Relaxed structures from a DFT study of Sb on Ga's site at the I1 stacking fault on (0001) in GaN (P63mc)

They can include metastable forms and reference structures, such as a clean host or a free molecule. Learned potentials proposed many of the starting structures, and made any amorphous part.

A guest at one site (Ga107N108Sb), relaxed in r2SCAN:
216
Lattice="9.551 -5.5143 0 0 11.0286 0 -1.5918 0.9191 23.3344" pbc="T T T"
Ga 7.946 -2.751 0.009
Ga 3.176 0.007 -0.001
Ga 6.363 0.003 0.01
Ga 9.539 0.008 0.009
Ga 1.584 2.762 0
Ga 4.766 2.76 -0.001
Ga 7.953 2.762 0.006
Ga 3.177 5.525 0.013
Ga 6.362 5.52 0.007
Ga 9.539 5.515 0.013
Ga 1.584 8.273 0.007
Ga 4.768 8.274 0.006
N 7.953 -2.753 1.957
N 3.18 0.002 1.951
N 6.365 0.001 1.958
N 1.587 2.76 1.953
N 4.772 2.759 1.951
N 7.957 2.76 1.955
N -0.006 5.517 1.957
N 3.181 5.518 1.961
N 6.365 5.517 1.956
N 1.588 8.272 1.956
N 4.771 8.272 1.955
N -0.005 11.029 1.961
Ga 6.364 -3.674 2.593
Ga 1.589 -0.917 2.59
Ga 4.771 -0.917 2.589
Ga 7.956 -0.917 2.595
Ga -0.004 1.841 2.59
Ga 3.18 1.84 2.588
Ga 6.364 1.841 2.589
Ga 1.588 4.597 2.59
Ga 4.773 4.596 2.59
Ga 7.955 4.597 2.595
Ga -0.004 7.354 2.593
Ga 3.181 7.355 2.595
N 6.369 -3.676 4.541
N 1.593 -0.919 4.54
N 4.777 -0.92 4.539
N 7.961 -0.92 4.543
N 0 1.838 4.541
N 3.185 1.838 4.539
N 6.369 1.837 4.539
N 1.592 4.595 4.541
N 4.776 4.595 4.54
N 7.959 4.594 4.543
N 0.001 7.351 4.541
N 3.185 7.353 4.543
Ga 4.778 -2.758 5.176
Ga 7.96 -2.758 5.179
Ga 0.001 0 5.177
Ga 3.185 -0.001 5.175
Ga 6.369 -0.001 5.175
Ga 1.593 2.756 5.175
Ga 4.777 2.756 5.175
Ga 7.961 2.755 5.176
Ga 0.001 5.514 5.179
Ga 3.184 5.514 5.177
Ga 6.368 5.514 5.176
Ga 1.592 8.271 5.176
N 4.784 -2.761 7.124
N 7.964 -2.76 7.13
N 3.191 -0.005 7.125
N 6.376 -0.005 7.123
N 1.597 2.754 7.125
N 4.783 2.753 7.125
N 7.967 2.751 7.124
N 0.005 5.511 7.13
N 3.188 5.513 7.127
N 6.371 5.513 7.124
N 1.595 8.269 7.124
N 0.003 11.026 7.127
Ga 6.374 -3.68 7.767
Ga 1.597 -0.923 7.759
Ga 4.786 -0.924 7.758
Ga 7.966 -0.923 7.768
Ga 0.006 1.836 7.762
Ga 3.19 1.835 7.757
Ga 6.377 1.831 7.758
Ga 1.597 4.592 7.762
Ga 4.782 4.593 7.759
Ga 7.96 4.588 7.757
Ga 0.007 7.349 7.767
Ga 3.19 7.356 7.757
N 1.599 -0.923 9.709
N 4.796 -0.927 9.705
N 7.972 -0.927 9.721
N 0.01 1.833 9.714
N 3.195 1.831 9.706
N 6.385 1.825 9.705
N 1.601 4.589 9.714
N 4.783 4.591 9.709
N 7.955 4.58 9.704
N 0.013 7.346 9.72
N 6.379 7.344 9.72
N 3.195 7.364 9.704
Ga 3.204 -0.012 10.329
Ga 1.605 2.749 10.344
Ga 4.796 2.746 10.329
Ga 3.193 5.528 10.325
Ga -0.007 11.014 10.325
Ga 4.789 -2.76 10.353
Ga 7.97 -2.765 10.356
Ga 6.38 -0.007 10.354
Ga 7.968 2.747 10.353
Ga 0.013 5.509 10.356
Ga 6.373 5.505 10.354
Ga 1.603 8.271 10.354
N 4.796 -2.758 12.307
N 7.978 -2.766 12.315
N 3.215 -0.021 12.273
N 6.382 -0.009 12.31
N 1.623 2.739 12.31
N 4.81 2.74 12.273
N 7.971 2.74 12.307
N 0.017 5.502 12.315
N 3.195 5.548 12.265
N 6.374 5.504 12.31
N 1.604 8.27 12.31
N -0.024 11.002 12.265
Ga 1.592 0.853 12.86
Ga 4.785 0.914 12.938
Ga 0.025 3.662 12.933
Ga 3.241 3.709 12.86
Ga 1.606 6.432 12.949
Ga 7.967 6.422 12.949
Ga 3.201 -1.847 12.951
Ga 6.385 -1.842 12.956
Ga 7.971 0.906 12.956
Ga 6.384 3.666 12.951
Ga 4.79 6.435 12.951
Ga 0.006 9.177 12.95
N 1.545 0.652 14.757
N 3.392 3.851 14.756
N 6.394 -1.831 14.911
N 4.771 0.922 14.9
N 7.966 0.892 14.911
N 0.022 3.663 14.911
N 6.41 3.669 14.907
N 1.602 6.429 14.909
N 7.968 6.427 14.909
N 4.823 6.475 14.904
N -0.012 9.129 14.904
N 3.211 9.157 14.907
Ga 3.188 -0.041 15.537
Ga 4.813 2.775 15.537
Ga 6.375 5.509 15.548
Ga 3.232 5.585 15.543
Ga 1.601 8.267 15.548
Ga -0.037 10.951 15.543
Ga 7.96 -2.771 15.568
Ga 4.807 -2.745 15.557
Ga 6.367 0 15.553
Sb 1.763 2.659 15.619
Ga 7.965 2.724 15.557
Ga 0.012 5.521 15.568
N 4.766 -2.749 17.511
N 7.943 -2.747 17.52
N 3.158 0.009 17.502
N 6.349 0.01 17.508
N 4.755 2.776 17.502
N 7.947 2.761 17.511
N -0.017 5.523 17.52
N 3.18 5.519 17.503
N 6.363 5.521 17.505
N 1.584 8.272 17.505
N -0.007 11.03 17.503
N 1.525 2.796 17.844
Ga 4.753 0.932 18.143
Ga 6.357 3.684 18.15
Ga 3.172 9.196 18.15
Ga 7.954 -4.59 18.156
Ga 6.348 -1.828 18.157
Ga 1.571 0.902 18.221
Ga 7.941 0.931 18.157
Ga -0.072 3.718 18.249
Ga 3.188 3.703 18.222
Ga 1.585 6.435 18.156
Ga 4.772 6.442 18.152
Ga -0.009 9.189 18.152
N 7.95 -4.588 20.11
N 6.35 -1.83 20.108
N 4.761 0.928 20.101
N 7.944 0.93 20.108
N 6.358 3.683 20.103
N 1.581 6.438 20.11
N 4.767 6.442 20.104
N -0.012 9.194 20.104
N 3.173 9.195 20.103
N 1.579 0.9 20.158
N -0.052 3.706 20.186
N 3.194 3.697 20.159
Ga 6.353 0.008 20.745
Ga 1.572 2.768 20.731
Ga 7.947 2.766 20.746
Ga 6.356 5.52 20.746
Ga 1.582 8.278 20.746
Ga 4.762 8.278 20.746
Ga 7.928 -2.754 20.777
Ga 3.181 -0.002 20.763
Ga 4.776 2.761 20.763
Ga -0.018 5.54 20.777
Ga 3.177 5.533 20.767
Ga -0.019 11.025 20.766
N 4.766 -2.753 22.698
N 7.942 -2.758 22.72
N 3.181 0.002 22.709
N 6.36 0.004 22.698
N 1.582 2.763 22.696
N 4.773 2.758 22.709
N 7.951 2.763 22.698
N -0.008 5.53 22.72
N 3.176 5.526 22.712
N 6.358 5.518 22.698
N 1.584 8.278 22.698
N -0.014 11.03 22.712

A guest at one site (Ga107N108Sb), relaxed in r2SCAN:
216
Lattice="9.551 -5.5143 0 0 11.0286 0 -1.5918 0.9191 23.3344" pbc="T T T"
Ga 7.955 -2.755 0.009
Ga 0.01 0.006 0.013
Ga 6.356 0.006 0.013
Ga 9.546 0.002 0.009
Ga 7.963 2.759 0.009
Ga 3.183 5.502 0.013
Ga 6.371 5.516 0.009
Ga 1.592 8.266 0.009
Ga 4.775 8.266 0.009
Ga 3.183 -0.05 0.125
N 3.183 1.838 0.122
Ga 1.549 2.781 0.125
Ga 4.818 2.781 0.125
N 7.944 -2.755 1.956
N 0.004 0.002 1.964
N 6.363 0.002 1.964
N 7.974 2.759 1.956
N -0.01 5.526 1.956
N 3.183 5.509 1.964
N 6.377 5.526 1.956
N 1.586 8.257 1.956
N 4.78 8.257 1.956
N 3.183 -0.106 2.063
N 1.5 2.81 2.063
N 4.867 2.81 2.063
Ga 3.183 1.838 2.43
Ga 6.367 -3.677 2.604
Ga 4.793 -0.946 2.642
Ga 7.958 -0.919 2.6
Ga -0.032 1.836 2.642
Ga 6.399 1.836 2.642
Ga 1.577 4.624 2.642
Ga 4.79 4.624 2.642
Ga 7.959 4.595 2.6
Ga 0 7.352 2.604
Ga 3.183 7.352 2.6
Ga 1.574 10.082 2.642
N 3.183 1.838 4.493
N 6.367 -3.677 4.556
N 4.791 -0.928 4.582
N 7.963 -0.922 4.553
N -0.016 1.829 4.582
N 6.382 1.829 4.582
N 1.592 4.613 4.582
N 4.775 4.613 4.582
N 7.955 4.593 4.553
N 0 7.352 4.556
N 3.183 7.357 4.553
N 1.576 10.1 4.582
Ga 7.955 -2.756 5.203
Ga 3.183 0.017 5.16
Ga 6.375 -0.005 5.208
Ga 1.607 2.748 5.161
Ga 4.76 2.748 5.16
Ga 7.963 2.759 5.202
Ga -0.004 5.517 5.203
Ga 3.183 5.524 5.208
Ga 6.371 5.517 5.203
Ga 1.591 8.266 5.202
Ga 4.776 8.266 5.202
Ga -0.009 11.024 5.208
N 3.183 0.002 7.128
N 1.593 2.756 7.129
N 4.774 2.756 7.128
N 7.956 -2.755 7.151
N 6.37 -0.002 7.155
N 7.962 2.759 7.151
N -0.004 5.515 7.151
N 3.183 5.517 7.155
N 6.371 5.515 7.151
N 1.592 8.267 7.151
N 4.775 8.267 7.151
N -0.003 11.027 7.155
Ga 6.367 -3.676 7.784
Ga 1.596 -0.917 7.771
Ga 4.77 -0.917 7.771
Ga 7.959 -0.919 7.786
Ga 0.004 1.841 7.772
Ga 3.183 1.838 7.765
Ga 6.363 1.841 7.771
Ga 1.591 4.59 7.772
Ga 4.776 4.59 7.771
Ga 7.959 4.595 7.786
Ga 0 7.352 7.784
Ga 3.183 7.351 7.786
N 6.367 -3.676 9.734
N 1.593 -0.919 9.726
N 4.774 -0.919 9.726
N 7.96 -0.92 9.735
N 0.001 1.839 9.728
N 3.183 1.838 9.723
N 6.366 1.839 9.726
N 1.591 4.594 9.728
N 4.775 4.593 9.726
N 7.959 4.595 9.735
N 0 7.352 9.734
N 3.183 7.352 9.735
Ga 4.775 -2.755 10.36
Ga 7.96 -2.758 10.361
Ga 0.001 0 10.357
Ga 3.183 0.001 10.356
Ga 6.366 0 10.355
Ga 1.593 2.756 10.357
Ga 4.774 2.756 10.356
Ga 7.957 2.756 10.36
Ga 0.001 5.513 10.361
Ga 3.184 5.512 10.357
Ga 6.365 5.513 10.359
Ga 1.592 8.274 10.359
N 4.775 -2.757 12.314
N 7.958 -2.758 12.316
N 3.184 -0.001 12.312
N 6.367 -0.001 12.31
N 1.592 2.756 12.315
N 4.776 2.757 12.312
N 7.958 2.756 12.314
N -0.001 5.515 12.316
N 3.184 5.515 12.313
N 6.365 5.513 12.312
N 1.591 8.273 12.312
N 0 11.027 12.313
Ga 6.365 -1.837 12.948
Ga 1.592 0.916 12.946
Ga 4.777 0.918 12.943
Ga 7.956 0.919 12.948
Ga -0.001 3.676 12.947
Ga 3.185 3.677 12.946
Ga 6.368 3.677 12.948
Ga 1.592 6.436 12.944
Ga 4.777 6.435 12.948
Ga 7.957 6.431 12.944
Ga -0.001 9.188 12.948
Ga 3.183 9.189 12.948
N 6.362 -1.836 14.9
N 1.592 0.913 14.901
N 4.78 0.916 14.894
N 7.954 0.921 14.9
N -0.004 3.678 14.902
N 3.188 3.678 14.901
N 6.371 3.678 14.9
N 1.592 6.439 14.894
N 4.78 6.436 14.9
N 7.954 6.43 14.894
N -0.001 9.185 14.9
N 3.183 9.185 14.9
Ga 4.775 -2.757 15.541
Ga 7.949 -2.763 15.522
Ga 3.193 -0.006 15.522
Ga 6.368 -0.001 15.54
Ga 1.592 2.757 15.515
Ga 4.785 2.752 15.522
Ga 7.959 2.757 15.541
Ga -0.001 5.525 15.522
Ga 3.184 5.525 15.522
Ga 6.366 5.513 15.54
Ga 1.591 8.273 15.54
Ga -0.009 11.022 15.522
N 4.775 -2.758 17.495
N 7.943 -2.767 17.472
N 3.199 -0.009 17.472
N 6.369 -0.002 17.496
N 4.791 2.748 17.472
N 1.592 2.757 17.474
N 7.959 2.757 17.495
N 0 5.532 17.472
N 3.183 5.532 17.472
N 6.365 5.513 17.496
N 1.591 8.273 17.496
N -0.016 11.019 17.472
Ga 1.592 0.895 18.049
Ga -0.021 3.688 18.049
Ga 3.204 3.688 18.05
Ga 6.364 -1.838 18.133
Ga 4.776 0.918 18.13
Ga 7.957 0.921 18.133
Ga 6.37 3.676 18.133
Ga 1.591 6.434 18.13
Ga 4.777 6.435 18.133
Ga 7.958 6.432 18.13
Ga -0.001 9.188 18.133
Ga 3.184 9.188 18.133
N 1.592 0.828 19.985
N -0.078 3.721 19.984
N 3.261 3.721 19.985
N 7.966 -4.592 20.09
N 6.355 -1.832 20.089
N 4.768 0.923 20.09
N 7.948 0.926 20.089
N 6.378 3.682 20.089
N 1.591 6.425 20.09
N 4.786 6.44 20.089
N -0.001 9.177 20.089
N 3.184 9.177 20.089
Ga 4.775 -2.758 20.741
Ga 7.928 -2.755 20.739
Ga 3.196 -0.028 20.739
Ga 6.362 0.003 20.742
Ga 4.806 2.759 20.739
Ga 7.959 2.757 20.741
Ga -0.018 5.539 20.739
Ga 3.201 5.539 20.739
Ga 6.372 5.517 20.742
Ga 1.591 8.265 20.742
Ga -0.014 11 20.739
Sb 1.591 2.757 20.836
N 4.775 -2.758 22.688
N 7.966 -2.748 22.69
N 0.011 0.001 22.69
N 3.172 0.001 22.69
N 6.359 0.004 22.693
N 4.768 2.766 22.69
N 7.959 2.757 22.688
N -0.005 5.503 22.69
N 3.188 5.503 22.69
N 6.375 5.518 22.693
N 1.591 8.262 22.693

A guest at one site (Ga107N108Sb), relaxed in r2SCAN:
216
Lattice="9.551 -5.5143 0 0 11.0286 0 -1.5918 0.9191 23.3344" pbc="T T T"
Ga 4.786 -2.761 0.002
Ga 7.971 -2.752 0
Ga 6.375 0.003 0.007
Ga 7.981 2.765 0.008
Ga 0.005 5.521 0.002
Ga 3.193 5.514 0.007
Ga 6.388 5.524 0.007
Ga 1.605 8.274 0
Ga 3.206 -0.019 0.071
Ga 1.59 2.781 0.071
Ga 4.85 2.797 0.099
N 4.789 -2.756 1.955
N 7.97 -2.752 1.954
N 0.017 0.006 1.951
N 3.198 -0.021 2.008
N 6.379 0.005 1.96
N 1.583 2.776 2.008
N 4.829 2.785 2.036
N 7.978 2.763 1.959
N 0.01 5.521 1.955
N 3.196 5.517 1.96
N 6.385 5.523 1.958
N 1.604 8.274 1.954
Ga 6.381 -3.67 2.596
Ga 1.597 -0.923 2.613
Ga 4.797 -0.925 2.617
Ga 7.972 -0.916 2.596
Ga 0.002 1.839 2.613
Ga 3.205 1.847 2.582
Ga 6.401 1.839 2.627
Ga 1.6 4.612 2.617
Ga 4.795 4.619 2.627
Ga 7.975 4.601 2.596
Ga 0.015 7.357 2.596
Ga 3.195 7.357 2.596
N 6.378 -3.673 4.548
N 7.971 -0.918 4.548
N 3.195 1.841 4.546
N 7.969 4.598 4.548
N 0.011 7.355 4.548
N 3.193 7.357 4.548
N 1.596 -0.919 4.56
N 4.791 -0.92 4.562
N 0.005 1.837 4.56
N 6.386 1.835 4.57
N 1.602 4.604 4.562
N 4.785 4.609 4.57
Ga 4.785 -2.758 5.192
Ga 7.967 -2.754 5.191
Ga 0.007 0.001 5.195
Ga 3.193 0.005 5.183
Ga 6.381 -0.002 5.198
Ga 1.603 2.758 5.184
Ga 4.785 2.759 5.184
Ga 7.974 2.761 5.194
Ga 0.007 5.518 5.192
Ga 3.192 5.522 5.198
Ga 6.381 5.52 5.194
Ga 1.601 8.272 5.191
N 4.781 -2.759 7.141
N 7.964 -2.756 7.14
N 0.005 0 7.143
N 3.189 0 7.136
N 6.374 -0.002 7.145
N 1.597 2.757 7.137
N 4.781 2.757 7.137
N 7.967 2.759 7.142
N 0.004 5.515 7.141
N 3.188 5.516 7.145
N 6.375 5.516 7.142
N 1.598 8.27 7.14
Ga 6.373 -3.676 7.778
Ga 1.598 -0.919 7.774
Ga 4.779 -0.92 7.774
Ga 7.965 -0.92 7.779
Ga 0.006 1.839 7.775
Ga 3.189 1.838 7.773
Ga 6.372 1.839 7.774
Ga 1.596 4.594 7.776
Ga 4.781 4.595 7.774
Ga 7.965 4.596 7.78
Ga 0.005 7.352 7.778
Ga 3.189 7.352 7.779
N 4.775 -0.923 9.725
N 7.961 -0.922 9.727
N 0.001 1.836 9.726
N 3.184 1.835 9.725
N 6.367 1.836 9.724
N 1.592 4.592 9.727
N 4.776 4.592 9.724
N 7.96 4.593 9.728
N 0 7.35 9.727
N 3.184 7.349 9.727
N 6.369 7.35 9.727
N 1.593 10.107 9.724
Ga 7.96 -2.76 10.36
Ga 3.184 -0.003 10.36
Ga 6.367 -0.003 10.356
Ga 1.593 2.754 10.361
Ga 4.775 2.755 10.359
Ga 7.958 2.755 10.359
Ga 0.001 5.512 10.362
Ga 3.185 5.51 10.36
Ga 6.366 5.511 10.36
Ga 1.592 8.269 10.357
Ga 4.776 8.268 10.359
Ga 0.002 11.026 10.359
N 7.955 -2.762 12.312
N 3.181 -0.006 12.313
N 6.363 -0.005 12.306
N 1.588 2.752 12.314
N 4.771 2.754 12.312
N 7.952 2.753 12.31
N -0.003 5.51 12.314
N 3.181 5.507 12.312
N 6.36 5.507 12.31
N 1.588 8.266 12.307
N 4.772 8.263 12.31
N -0.003 11.022 12.311
Ga 6.359 -1.842 12.947
Ga 4.775 0.916 12.946
Ga 7.951 0.916 12.946
Ga 1.592 6.43 12.947
Ga 7.952 6.426 12.943
Ga -0.005 9.181 12.947
Ga 3.18 9.181 12.946
Ga 1.588 0.912 12.95
Ga -0.005 3.671 12.951
Ga 3.179 3.67 12.955
Ga 6.362 3.671 12.954
Ga 4.771 6.427 12.954
N 6.351 -1.842 14.895
N 1.585 0.907 14.903
N 4.776 0.916 14.894
N 7.944 0.917 14.893
N -0.012 3.672 14.903
N 3.174 3.667 14.909
N 6.356 3.669 14.906
N 1.592 6.431 14.894
N 4.767 6.423 14.906
N 7.944 6.421 14.888
N -0.009 9.174 14.895
N 3.177 9.174 14.893
Ga 7.938 -2.77 15.519
Ga 3.192 -0.017 15.515
Ga 6.361 -0.008 15.541
Ga 1.579 2.747 15.536
Ga 4.767 2.748 15.543
Ga 7.948 2.75 15.543
Ga -0.008 5.525 15.514
Ga 3.174 5.507 15.543
Ga 6.358 5.506 15.544
Ga 1.585 8.266 15.541
Ga 4.766 8.26 15.543
Ga -0.019 11.012 15.519
N 7.925 -2.777 17.461
N 3.209 -0.028 17.452
N 6.362 -0.011 17.496
N 1.562 2.737 17.5
N 4.759 2.746 17.501
N 7.94 2.753 17.494
N -0.009 5.546 17.452
N 3.169 5.5 17.501
N 6.354 5.504 17.498
N 1.582 8.268 17.496
N 4.764 8.252 17.494
N -0.031 11.004 17.461
Ga 1.593 0.851 18.044
Ga -0.056 3.707 18.044
Ga 6.352 -1.85 18.135
Ga 4.769 0.906 18.134
Ga 7.947 0.918 18.136
Ga 3.16 3.66 18.117
Ga 6.352 3.67 18.14
Ga 1.58 6.43 18.134
Ga 4.765 6.419 18.14
Ga 7.951 6.426 18.125
Ga -0.016 9.178 18.135
Ga 3.179 9.176 18.136
N 1.642 0.649 19.941
N -0.207 3.85 19.94
N 7.965 -4.595 20.086
N 6.326 -1.847 20.091
N 4.768 0.91 20.093
N 7.913 0.959 20.089
N 3.162 3.661 20.095
N 6.341 3.681 20.096
N 1.583 6.427 20.093
N 4.77 6.404 20.096
N 3.197 9.126 20.089
N -0.026 9.154 20.091
Ga 7.923 -2.742 20.722
Ga 3.222 -0.08 20.728
Ga 6.361 -0.008 20.733
Ga 7.929 2.767 20.742
Ga 6.369 5.512 20.738
Ga -0.047 5.583 20.728
Ga 4.772 8.236 20.742
Ga 1.584 8.265 20.733
Ga -0.002 10.985 20.722
Sb 1.421 2.656 20.802
Ga 4.776 2.741 20.753
Ga 3.173 5.518 20.753
N 4.789 -2.756 22.695
N 7.981 -2.741 22.687
N 0.028 0.006 22.687
N 3.192 -0.001 22.688
N 6.374 0.005 22.69
N 4.793 2.765 22.704
N 7.97 2.764 22.695
N 0.006 5.518 22.688
N 3.202 5.521 22.704
N 6.387 5.522 22.693
N 1.602 8.27 22.69
N 1.661 2.794 23.026
Ga -1.567 0.93 23.327

A guest at one site (Ga107N108Sb), relaxed in r2SCAN:
216
Lattice="9.551 -5.5143 0 0 11.0286 0 -1.5918 0.9191 23.3344" pbc="T T T"
Ga 9.545 -5.509 0.006
Ga 7.939 -2.747 0.007
Ga 9.532 0.012 0.007
Ga 7.948 2.765 0
Ga 3.176 5.516 0.006
Ga 6.363 5.523 0.002
Ga 1.582 8.27 0.002
Ga 4.763 8.276 0
Ga 3.162 -0.017 0.071
Ga 1.519 2.799 0.099
Ga 4.779 2.784 0.071
N 7.941 -2.749 1.958
N -0.01 0.007 1.96
N 3.17 -0.019 2.008
N 6.352 0.009 1.951
N 1.539 2.787 2.036
N 4.785 2.778 2.008
N 7.949 2.764 1.953
N -0.016 5.525 1.958
N 3.172 5.519 1.96
N 6.358 5.523 1.955
N 1.579 8.274 1.954
N 4.764 8.276 1.953
Ga 4.772 -0.921 2.613
Ga 7.945 -0.911 2.596
Ga -0.032 1.841 2.627
Ga 3.163 1.849 2.582
Ga 6.367 1.842 2.613
Ga 1.573 4.621 2.627
Ga 4.768 4.614 2.617
Ga 7.947 4.6 2.596
Ga -0.013 7.361 2.596
Ga 3.173 7.359 2.596
Ga 6.353 7.359 2.596
Ga 1.572 10.106 2.616
N 7.951 -0.915 4.548
N 3.173 1.844 4.546
N 7.949 4.599 4.548
N -0.009 7.358 4.548
N 3.175 7.359 4.548
N 6.358 7.357 4.548
N 4.772 -0.917 4.559
N -0.018 1.837 4.57
N 6.364 1.839 4.559
N 1.583 4.611 4.57
N 4.767 4.607 4.562
N 1.577 10.111 4.562
Ga 7.946 -2.751 5.194
Ga 3.175 0.007 5.183
Ga 6.362 0.003 5.194
Ga 1.583 2.762 5.185
Ga 4.765 2.76 5.183
Ga 7.952 2.762 5.191
Ga -0.012 5.522 5.194
Ga 3.176 5.525 5.198
Ga 6.361 5.52 5.192
Ga 1.583 8.273 5.192
Ga 4.767 8.274 5.191
Ga -0.013 11.029 5.198
N 7.953 -2.753 7.142
N 3.179 0.002 7.136
N 6.364 0.002 7.142
N 1.587 2.76 7.138
N 4.771 2.759 7.136
N 7.956 2.76 7.14
N -0.007 5.517 7.142
N 3.18 5.518 7.145
N 6.365 5.517 7.141
N 1.588 8.272 7.141
N 4.771 8.272 7.14
N -0.006 11.029 7.145
Ga 6.363 -3.674 7.778
Ga 1.589 -0.917 7.774
Ga 4.77 -0.917 7.774
Ga 7.955 -0.917 7.779
Ga -0.004 1.841 7.775
Ga 3.179 1.84 7.773
Ga 6.362 1.841 7.774
Ga 1.587 4.597 7.775
Ga 4.772 4.596 7.774
Ga 7.955 4.596 7.779
Ga -0.004 7.354 7.778
Ga 3.18 7.355 7.779
N 6.368 -3.676 9.727
N 1.592 -0.919 9.724
N 4.775 -0.919 9.724
N 7.96 -0.92 9.727
N 0 1.838 9.726
N 3.183 1.838 9.724
N 6.367 1.837 9.724
N 1.592 4.595 9.726
N 4.775 4.595 9.724
N 7.959 4.593 9.727
N 0 7.351 9.727
N 3.185 7.352 9.727
Ga 4.777 -2.756 10.359
Ga 7.96 -2.757 10.361
Ga 0.001 -0.001 10.36
Ga 3.184 -0.001 10.358
Ga 6.368 -0.001 10.358
Ga 1.592 2.756 10.36
Ga 4.776 2.757 10.358
Ga 7.959 2.754 10.359
Ga 0 5.513 10.361
Ga 3.184 5.514 10.36
Ga 6.368 5.513 10.357
Ga 1.593 8.271 10.357
N 4.783 -2.758 12.31
N 7.965 -2.758 12.313
N 3.188 -0.005 12.31
N 6.375 -0.005 12.309
N 1.596 2.754 12.314
N 4.781 2.755 12.31
N 7.964 2.751 12.31
N 0.003 5.509 12.313
N 3.188 5.513 12.313
N 6.372 5.511 12.307
N 1.597 8.268 12.307
N 0.003 11.025 12.313
Ga 7.961 -4.597 12.947
Ga 1.597 0.915 12.95
Ga 4.784 0.914 12.942
Ga 3.19 3.673 12.95
Ga 6.376 3.674 12.947
Ga 1.593 6.432 12.947
Ga 4.784 6.432 12.946
Ga 0.005 9.183 12.946
Ga 3.189 9.183 12.947
Ga 6.374 -1.841 12.954
Ga 7.964 0.914 12.954
Ga 0.005 3.673 12.955
N 7.959 -4.596 14.894
N 6.379 -1.843 14.906
N 1.6 0.909 14.903
N 4.791 0.909 14.888
N 7.968 0.91 14.906
N 0.011 3.669 14.909
N 3.196 3.674 14.903
N 6.384 3.674 14.895
N 1.592 6.433 14.894
N 4.791 6.433 14.893
N 0.007 9.176 14.893
N 3.194 9.176 14.895
Ga 4.788 -2.762 15.542
Ga 7.968 -2.764 15.543
Ga 3.204 -0.014 15.518
Ga 6.378 -0.007 15.544
Ga 1.605 2.749 15.535
Ga 4.797 2.746 15.518
Ga 7.969 2.748 15.542
Ga 0.01 5.51 15.543
Ga 3.192 5.527 15.514
Ga 6.374 5.508 15.541
Ga 1.6 8.268 15.541
Ga -0.007 11.014 15.514
N 4.796 -2.759 17.494
N 7.977 -2.766 17.501
N 3.216 -0.022 17.461
N 6.381 -0.009 17.497
N 1.622 2.739 17.499
N 4.81 2.74 17.461
N 7.971 2.74 17.494
N 0.016 5.503 17.501
N 3.194 5.548 17.452
N 6.373 5.505 17.496
N 1.602 8.27 17.496
N -0.025 11.002 17.452
Ga 1.592 0.853 18.044
Ga 3.24 3.709 18.044
Ga 3.2 -1.848 18.135
Ga 6.383 -1.842 18.14
Ga 4.784 0.913 18.125
Ga 7.97 0.906 18.14
Ga 0.024 3.662 18.116
Ga 6.384 3.666 18.135
Ga 1.605 6.432 18.134
Ga 4.789 6.434 18.135
Ga 7.966 6.422 18.134
Ga 0.005 9.178 18.135
N 1.543 0.651 19.941
N 3.391 3.852 19.941
N 6.394 -1.831 20.096
N 4.77 0.922 20.085
N 7.966 0.892 20.096
N 0.021 3.663 20.095
N 6.41 3.669 20.091
N 1.601 6.429 20.093
N 7.967 6.427 20.093
N 4.822 6.475 20.089
N -0.013 9.129 20.089
N 3.21 9.157 20.091
Ga 4.806 -2.745 20.742
Ga 3.186 -0.041 20.722
Ga 6.366 0 20.737
Ga 7.964 2.724 20.742
Ga 4.812 2.775 20.722
Ga 6.375 5.509 20.733
Ga 3.232 5.585 20.728
Ga 1.6 8.267 20.733
Ga -0.038 10.951 20.728
Ga 7.959 -2.771 20.753
Sb 1.763 2.658 20.802
Ga 0.012 5.521 20.753
N 4.766 -2.749 22.695
N 7.942 -2.747 22.704
N 3.157 0.008 22.687
N 6.349 0.01 22.693
N 4.754 2.776 22.687
N 7.946 2.761 22.695
N -0.018 5.523 22.704
N 3.179 5.52 22.688
N 6.362 5.521 22.69
N 1.583 8.272 22.69
N -0.008 11.03 22.688
N 1.524 2.796 23.026
Ga 4.752 0.932 23.327
